Relaxed structures from a DFT study of CoCp2 adsorbed on hydroxylated monoclinic ZrO2(-111), with 4.5 bridging OH per nm²

They can include metastable forms and reference structures, such as a clean host or a free molecule. Learned potentials proposed many of the starting structures, and made any amorphous part.

A slab (C10CoH22O78Zr36, net moment 1 μB), relaxed in r2SCAN+rVV10 with the first 45 atoms held:
147
Lattice="11.9703 0 0 -4.9808 11.1149 0 0 0 31" pbc="T T F"
H 0.136 2.003 5.001
H 6.455 5.707 5.001
H 0.808 9.414 5
H 7.439 2.711 5.131
H 1.79 6.416 5.131
H -3.862 10.115 5.135
O -0.314 2.757 5.399
O 6.005 6.461 5.4
O 0.357 10.167 5.4
O 7.946 3.331 5.665
O 2.297 7.037 5.664
O -3.355 10.739 5.665
O 10.665 0.424 6.316
O 5.014 4.129 6.315
O -0.636 7.834 6.316
O 4.149 0.677 6.63
O 8.146 0.699 6.563
Zr 9.684 2.355 6.648
O -1.501 4.382 6.631
O 2.496 4.404 6.561
Zr 4.033 6.059 6.648
O -3.155 8.109 6.562
O 4.819 8.087 6.63
Zr -1.617 9.764 6.647
Zr 3.741 2.632 7.046
Zr -1.91 6.337 7.046
Zr 4.411 10.042 7.046
Zr 6.226 0.108 7.101
Zr 0.575 3.813 7.1
Zr 6.894 7.518 7.101
O 1.75 2.014 7.175
O 8.07 5.719 7.178
O 2.42 9.424 7.178
Zr 0.501 0.4 7.405
Zr 6.821 4.106 7.405
Zr 1.17 7.811 7.405
O 5.89 2.14 7.743
O 0.24 5.845 7.743
O 6.559 9.55 7.743
O -0.659 2.231 8.026
O 5.661 5.936 8.027
O 0.011 9.641 8.027
O 8.57 3.07 8.241
O 2.919 6.775 8.241
O -2.731 10.48 8.24
O 3.795 3.015 8.992
O -1.853 6.714 8.989
O 4.469 10.426 8.987
O 6.681 0.2 9.319
O 1.04 3.902 9.323
O 7.356 7.604 9.315
O 0.242 0.315 9.546
O 6.562 4.022 9.545
O 0.91 7.723 9.546
Zr -0.086 5.733 9.844
Zr 6.233 9.439 9.844
Zr 5.552 2.038 9.857
O 4.243 0.463 10.017
O -1.402 4.168 10.009
O 4.915 7.876 10.004
Zr -0.28 2.342 10.169
Zr 6.037 6.045 10.167
Zr 0.386 9.751 10.166
Zr 8.621 3.556 10.258
Zr 2.97 7.265 10.257
Zr -2.683 10.961 10.263
O 9.745 1.726 10.42
O 4.092 5.437 10.42
O -1.561 9.131 10.413
Zr 8.424 0.161 10.579
Zr 2.788 3.86 10.603
Zr -2.876 7.567 10.585
O 1.778 1.873 10.889
O 8.099 5.577 10.883
O 2.444 9.291 10.875
O 7.306 1.999 11.108
O 1.656 5.7 11.119
O -4.002 9.397 11.112
O -1.108 6.583 11.444
O 5.209 10.287 11.441
O 4.541 2.887 11.46
O -0.231 2.837 12.196
O 6.109 6.562 12.186
O 0.438 10.229 12.194
O 8.997 3.663 12.396
O 3.336 7.392 12.39
O -2.315 11.047 12.391
O 8.099 0.049 12.682
O 2.436 3.751 12.713
O -3.203 7.455 12.693
Zr 1.526 1.771 13.019
Zr 7.847 5.483 13.017
Zr 2.191 9.197 13.017
O 0.266 0.174 13.264
Zr 7.759 2.085 13.313
O 6.587 3.888 13.259
Zr 2.114 5.796 13.312
O 0.938 7.59 13.27
Zr -3.533 9.491 13.331
Zr 4.594 3.268 13.435
Zr -1.051 6.961 13.383
Zr 5.268 10.672 13.377
O 4.189 5.262 13.72
O 5.852 1.467 13.819
O 9.836 1.515 13.804
Zr -1.35 3.535 13.786
Zr 4.968 7.262 13.764
O -1.464 8.917 13.809
Zr -0.681 10.948 13.785
O 0.193 5.196 13.878
O 6.511 8.9 13.872
O 3.324 1.731 14.077
O -2.331 5.462 14.122
O 3.988 9.18 14.121
O 0.398 2.564 14.769
O 6.697 6.263 14.772
O 1.064 9.979 14.772
O 8.628 3.128 15.042
O 3.006 6.83 15.043
O -2.651 10.546 15.039
H 0.925 3.224 15.234
H 7.207 6.915 15.265
H 1.578 10.635 15.254
H 1.892 0.2 15.424
H 8.182 3.896 15.417
H 2.55 7.587 15.431
H 5.652 4.388 15.834
C 4.981 3.613 16.187
H 3.062 4.725 16.354
C 3.612 3.811 16.535
H 6.352 1.923 16.695
C 5.356 2.34 16.73
C 3.118 2.606 17.142
C 4.187 1.687 17.23
H 2.105 2.436 17.477
H 4.143 0.694 17.653
Co 4.622 3.442 18.292
H 6.619 5.415 18.781
H 4.032 6.066 19.127
C 5.869 4.819 19.279
C 4.51 5.153 19.449
H 6.96 2.922 19.745
C 6.04 3.487 19.771
C 3.856 4.058 20.125
C 4.814 3.055 20.369
H 2.811 4.023 20.393
H 4.637 2.098 20.834

A slab (C10CoH22O78Zr36, net moment 1 μB), relaxed in r2SCAN+rVV10 with the first 45 atoms held:
147
Lattice="11.9703 0 0 -4.9808 11.1149 0 0 0 31" pbc="T T F"
H 0.136 2.003 5.001
H 6.455 5.707 5.001
H 0.808 9.414 5
H 7.439 2.711 5.131
H 1.79 6.416 5.131
H -3.862 10.115 5.135
O -0.314 2.757 5.399
O 6.005 6.461 5.4
O 0.357 10.167 5.4
O 7.946 3.331 5.665
O 2.297 7.037 5.664
O -3.355 10.739 5.665
O 10.665 0.424 6.316
O 5.014 4.129 6.315
O -0.636 7.834 6.316
O 4.149 0.677 6.63
O 8.146 0.699 6.563
Zr 9.684 2.355 6.648
O -1.501 4.382 6.631
O 2.496 4.404 6.561
Zr 4.033 6.059 6.648
O -3.155 8.109 6.562
O 4.819 8.087 6.63
Zr -1.617 9.764 6.647
Zr 3.741 2.632 7.046
Zr -1.91 6.337 7.046
Zr 4.411 10.042 7.046
Zr 6.226 0.108 7.101
Zr 0.575 3.813 7.1
Zr 6.894 7.518 7.101
O 1.75 2.014 7.175
O 8.07 5.719 7.178
O 2.42 9.424 7.178
Zr 0.501 0.4 7.405
Zr 6.821 4.106 7.405
Zr 1.17 7.811 7.405
O 5.89 2.14 7.743
O 0.24 5.845 7.743
O 6.559 9.55 7.743
O -0.659 2.231 8.026
O 5.661 5.936 8.027
O 0.011 9.641 8.027
O 8.57 3.07 8.241
O 2.919 6.775 8.241
O -2.731 10.48 8.24
O 3.798 3.009 8.989
O -1.851 6.721 8.986
O 4.465 10.425 8.992
O 6.691 0.197 9.324
O 1.037 3.898 9.314
O 7.351 7.609 9.319
O 0.242 0.317 9.545
O 6.561 4.018 9.546
O 0.912 7.725 9.547
Zr 5.565 2.028 9.845
Zr -0.087 5.734 9.844
Zr 6.222 9.447 9.857
O 4.248 0.464 10.009
O -1.405 4.171 10.004
O 4.913 7.873 10.017
Zr -0.283 2.34 10.167
Zr 6.036 6.046 10.167
Zr 0.39 9.752 10.169
Zr 8.62 3.56 10.257
Zr 2.967 7.257 10.263
Zr -2.679 10.966 10.258
O 9.743 1.732 10.421
O 4.09 5.426 10.413
O -1.556 9.136 10.42
Zr 8.439 0.155 10.603
Zr 2.775 3.862 10.585
Zr -2.877 7.57 10.578
O 1.779 1.872 10.883
O 8.094 5.586 10.875
O 2.447 9.283 10.889
O 7.307 1.996 11.119
O 1.648 5.692 11.112
O -3.995 9.409 11.107
O 4.543 2.879 11.444
O -1.111 6.582 11.44
O 5.21 10.296 11.46
O -0.21 2.858 12.185
O 6.089 6.524 12.194
O 0.439 10.247 12.196
O 8.986 3.688 12.39
O 3.336 7.343 12.391
O -2.303 11.073 12.396
O 8.086 0.045 12.713
O 2.448 3.75 12.693
O -3.202 7.459 12.681
Zr 1.527 1.778 13.017
Zr 7.841 5.492 13.017
Zr 2.196 9.181 13.02
O 0.267 0.183 13.258
Zr 7.764 2.091 13.312
O 6.588 3.885 13.271
Zr 2.117 5.786 13.33
O 0.935 7.584 13.263
Zr -3.542 9.495 13.312
Zr 4.599 3.256 13.383
Zr -1.052 6.967 13.377
Zr 5.264 10.678 13.434
O 9.839 1.557 13.718
Zr -1.352 3.557 13.763
O 4.187 5.212 13.809
Zr 4.969 7.243 13.785
O -1.465 8.925 13.804
O 6.522 8.877 13.817
Zr -0.68 10.945 13.787
O 5.843 1.491 13.878
O 0.191 5.195 13.872
O 3.319 1.757 14.123
O -2.332 5.475 14.121
O 3.994 9.142 14.078
O 0.377 2.557 14.772
O 6.714 6.274 14.772
O 1.067 9.972 14.77
O 8.657 3.124 15.043
O 2.997 6.841 15.038
O -2.674 10.538 15.042
H 1.595 10.626 15.242
H 0.887 3.208 15.267
H 7.227 6.93 15.256
H 1.862 0.192 15.417
H 8.201 3.88 15.431
H 2.557 7.608 15.423
H 11.294 0.709 15.818
C 5.661 11.038 16.179
H 8.705 1 16.37
C 9.274 0.096 16.546
H 7.068 9.372 16.668
C 6.066 9.771 16.716
C 4.915 9.098 17.232
C 3.828 9.998 17.159
H 2.822 9.81 17.505
H 4.894 8.106 17.656
Co 5.336 10.864 18.287
H 0.092 1.965 18.717
C -0.531 1.258 19.241
H 9.441 2.239 19.251
C 10.057 1.391 19.507
H -4.149 10.63 19.556
C 6.84 11.067 19.665
C 9.609 0.208 20.2
C 5.723 10.449 20.322
H 8.602 0.024 20.539
H 5.712 9.464 20.759

A slab (C10CoH22O78Zr36, net moment 1 μB), relaxed in r2SCAN+rVV10 with the first 45 atoms held:
147
Lattice="11.9703 0 0 -4.9808 11.1149 0 0 0 31" pbc="T T F"
H 0.136 2.003 5.001
H 6.455 5.707 5.001
H 0.808 9.414 5
H 7.439 2.711 5.131
H 1.79 6.416 5.131
H -3.862 10.115 5.135
O -0.314 2.757 5.399
O 6.005 6.461 5.4
O 0.357 10.167 5.4
O 7.946 3.331 5.665
O 2.297 7.037 5.664
O -3.355 10.739 5.665
O 10.665 0.424 6.316
O 5.014 4.129 6.315
O -0.636 7.834 6.316
O 4.149 0.677 6.63
O 8.146 0.699 6.563
Zr 9.684 2.355 6.648
O -1.501 4.382 6.631
O 2.496 4.404 6.561
Zr 4.033 6.059 6.648
O -3.155 8.109 6.562
O 4.819 8.087 6.63
Zr -1.617 9.764 6.647
Zr 3.741 2.632 7.046
Zr -1.91 6.337 7.046
Zr 4.411 10.042 7.046
Zr 6.226 0.108 7.101
Zr 0.575 3.813 7.1
Zr 6.894 7.518 7.101
O 1.75 2.014 7.175
O 8.07 5.719 7.178
O 2.42 9.424 7.178
Zr 0.501 0.4 7.405
Zr 6.821 4.106 7.405
Zr 1.17 7.811 7.405
O 5.89 2.14 7.743
O 0.24 5.845 7.743
O 6.559 9.55 7.743
O -0.659 2.231 8.026
O 5.661 5.936 8.027
O 0.011 9.641 8.027
O 8.57 3.07 8.241
O 2.919 6.775 8.241
O -2.731 10.48 8.24
O 3.797 3.016 8.984
O -1.854 6.72 8.99
O 4.467 10.419 8.99
O 6.686 0.193 9.316
O 1.031 3.902 9.316
O 7.357 7.606 9.322
O 0.241 0.313 9.545
O 6.561 4.019 9.546
O 0.91 7.727 9.546
Zr 5.564 2.029 9.842
Zr -0.094 5.738 9.848
Zr 6.232 9.44 9.847
O 4.245 0.464 10.008
O -1.406 4.168 10.015
O 4.916 7.875 10.011
Zr -0.285 2.34 10.168
Zr 6.037 6.046 10.169
Zr 0.388 9.75 10.171
Zr 8.617 3.552 10.264
Zr 2.968 7.267 10.262
Zr -2.681 10.968 10.259
O 9.741 1.722 10.416
O 4.091 5.435 10.422
O -1.557 9.138 10.426
Zr 8.425 0.157 10.587
Zr 2.772 3.867 10.575
Zr -2.872 7.567 10.593
O 1.773 1.877 10.879
O 8.096 5.577 10.887
O 2.444 9.286 10.889
O 7.3 1.99 11.111
O 1.653 5.704 11.105
O -3.995 9.405 11.119
O 4.533 2.885 11.428
O -1.115 6.583 11.448
O 5.215 10.29 11.447
O -0.232 2.825 12.196
O 6.095 6.545 12.195
O 0.459 10.27 12.194
O 8.987 3.646 12.397
O 3.343 7.377 12.401
O -2.31 11.085 12.396
O 8.105 0.045 12.689
O 2.44 3.756 12.677
O -3.211 7.453 12.699
Zr 1.519 1.786 13.02
Zr 7.843 5.477 13.024
Zr 2.197 9.2 13.036
O 0.937 7.585 13.237
O 0.272 0.177 13.276
Zr 7.757 2.076 13.336
O 6.585 3.883 13.263
Zr 2.111 5.788 13.309
Zr -3.531 9.496 13.325
Zr 4.592 3.265 13.363
Zr -1.065 6.96 13.4
Zr 5.271 10.667 13.388
O 5.815 1.502 13.802
O 9.841 1.51 13.804
Zr -1.357 3.532 13.789
O 0.197 5.184 13.844
O 4.188 5.227 13.778
Zr 4.973 7.242 13.784
O -1.471 8.936 13.772
Zr -0.676 10.979 13.764
O 6.519 8.899 13.875
O 3.31 1.781 14.123
O -2.332 5.451 14.112
O 3.997 9.163 14.132
O 1.056 10.027 14.733
O 0.392 2.57 14.769
O 6.71 6.264 14.769
O 8.641 3.132 15.034
O 2.991 6.811 15.049
O -2.63 10.553 15.048
H 0.904 3.225 15.255
H 7.227 6.9 15.276
H 0.327 7.588 15.331
H 1.896 0.198 15.43
H 8.193 3.888 15.429
H 2.555 7.527 15.525
H 0.991 9.54 15.565
C -0.14 7.4 16.288
H -1.529 9.131 16.545
H 3.041 9.424 16.544
H 1.041 5.659 17.032
C -1.038 8.265 16.971
C 0.3 6.42 17.225
C 2.566 9.323 17.511
H 1.167 11.053 17.58
Co 0.767 8.266 17.993
C 1.581 10.179 18.06
H 3.425 7.424 18.312
C -1.251 7.731 18.288
C -0.444 6.588 18.438
C 2.773 8.273 18.454
H -1.899 8.158 19.038
H -0.35 5.983 19.326
C 1.271 9.725 19.392
C 2.033 8.569 19.647
H 0.563 10.187 20.063
H 2.003 7.966 20.54

A slab (C10CoH22O78Zr36, net moment 1 μB), relaxed in r2SCAN+rVV10 with the first 45 atoms held:
147
Lattice="11.9703 0 0 -4.9808 11.1149 0 0 0 31" pbc="T T F"
H 0.136 2.003 5.001
H 6.455 5.707 5.001
H 0.808 9.414 5
H 7.439 2.711 5.131
H 1.79 6.416 5.131
H -3.862 10.115 5.135
O -0.314 2.757 5.399
O 6.005 6.461 5.4
O 0.357 10.167 5.4
O 7.946 3.331 5.665
O 2.297 7.037 5.664
O -3.355 10.739 5.665
O 10.665 0.424 6.316
O 5.014 4.129 6.315
O -0.636 7.834 6.316
O 4.149 0.677 6.63
O 8.146 0.699 6.563
Zr 9.684 2.355 6.648
O -1.501 4.382 6.631
O 2.496 4.404 6.561
Zr 4.033 6.059 6.648
O -3.155 8.109 6.562
O 4.819 8.087 6.63
Zr -1.617 9.764 6.647
Zr 3.741 2.632 7.046
Zr -1.91 6.337 7.046
Zr 4.411 10.042 7.046
Zr 6.226 0.108 7.101
Zr 0.575 3.813 7.1
Zr 6.894 7.518 7.101
O 1.75 2.014 7.175
O 8.07 5.719 7.178
O 2.42 9.424 7.178
Zr 0.501 0.4 7.405
Zr 6.821 4.106 7.405
Zr 1.17 7.811 7.405
O 5.89 2.14 7.743
O 0.24 5.845 7.743
O 6.559 9.55 7.743
O -0.659 2.231 8.026
O 5.661 5.936 8.027
O 0.011 9.641 8.027
O 8.57 3.07 8.241
O 2.919 6.775 8.241
O -2.731 10.48 8.24
O 3.796 3.015 8.992
O -1.853 6.714 8.989
O 4.469 10.426 8.987
O 6.682 0.2 9.319
O 1.041 3.902 9.324
O 7.356 7.604 9.315
O 0.243 0.315 9.546
O 6.562 4.022 9.545
O 0.911 7.723 9.546
Zr -0.085 5.733 9.844
Zr 6.233 9.439 9.844
Zr 5.553 2.038 9.857
O 4.243 0.463 10.017
O -1.402 4.168 10.009
O 4.915 7.876 10.004
Zr -0.28 2.342 10.169
Zr 6.037 6.045 10.167
Zr 0.386 9.751 10.166
Zr 8.621 3.556 10.258
Zr 2.97 7.266 10.257
Zr -2.683 10.961 10.263
O 9.745 1.726 10.42
O 4.092 5.437 10.42
O -1.561 9.131 10.413
Zr 8.424 0.16 10.579
Zr 2.788 3.86 10.603
Zr -2.875 7.567 10.585
O 1.778 1.873 10.889
O 8.1 5.577 10.883
O 2.444 9.291 10.875
O 7.306 1.999 11.108
O 1.656 5.7 11.119
O -4.002 9.397 11.112
O -1.107 6.584 11.444
O 5.209 10.287 11.441
O 4.541 2.887 11.46
O -0.231 2.837 12.196
O 6.11 6.563 12.185
O 0.438 10.229 12.194
O 8.998 3.663 12.396
O 3.336 7.393 12.39
O -2.315 11.047 12.391
O 8.099 0.049 12.682
O 2.436 3.75 12.713
O -3.202 7.455 12.693
Zr 1.526 1.771 13.019
Zr 7.848 5.483 13.017
Zr 2.191 9.197 13.017
O 0.266 0.174 13.264
Zr 7.759 2.085 13.313
O 6.588 3.889 13.258
Zr 2.114 5.796 13.312
O 0.938 7.59 13.271
Zr -3.533 9.491 13.33
Zr 4.596 3.268 13.434
Zr -1.051 6.961 13.383
Zr 5.268 10.672 13.377
O 4.189 5.262 13.716
O 5.853 1.467 13.819
O 9.836 1.515 13.804
Zr -1.35 3.535 13.786
Zr 4.968 7.262 13.763
O -1.464 8.916 13.809
Zr -0.681 10.948 13.786
O 0.193 5.195 13.878
O 6.511 8.9 13.871
O 3.325 1.731 14.076
O -2.331 5.462 14.123
O 3.988 9.179 14.121
O 0.398 2.563 14.77
O 6.697 6.263 14.772
O 1.064 9.979 14.772
O 8.628 3.129 15.042
O 3.008 6.827 15.043
O -2.653 10.546 15.038
H 0.924 3.223 15.236
H 7.206 6.915 15.267
H 1.577 10.636 15.256
H 1.888 0.198 15.423
H 8.183 3.898 15.415
H 2.552 7.582 15.432
H 5.632 4.44 15.826
C 4.998 3.637 16.181
H 3.027 4.656 16.346
C 3.62 3.769 16.528
H 6.447 2.015 16.691
C 5.432 2.384 16.726
C 3.183 2.544 17.137
C 4.296 1.676 17.226
H 2.179 2.326 17.468
H 4.299 0.684 17.652
Co 4.643 3.457 18.285
H 6.512 5.556 18.771
H 3.889 6.04 19.117
C 5.803 4.915 19.27
C 4.425 5.16 19.439
H 7.013 3.091 19.734
C 6.059 3.596 19.761
C 3.844 4.027 20.119
C 4.864 3.086 20.36
H 2.804 3.926 20.389
H 4.749 2.12 20.826
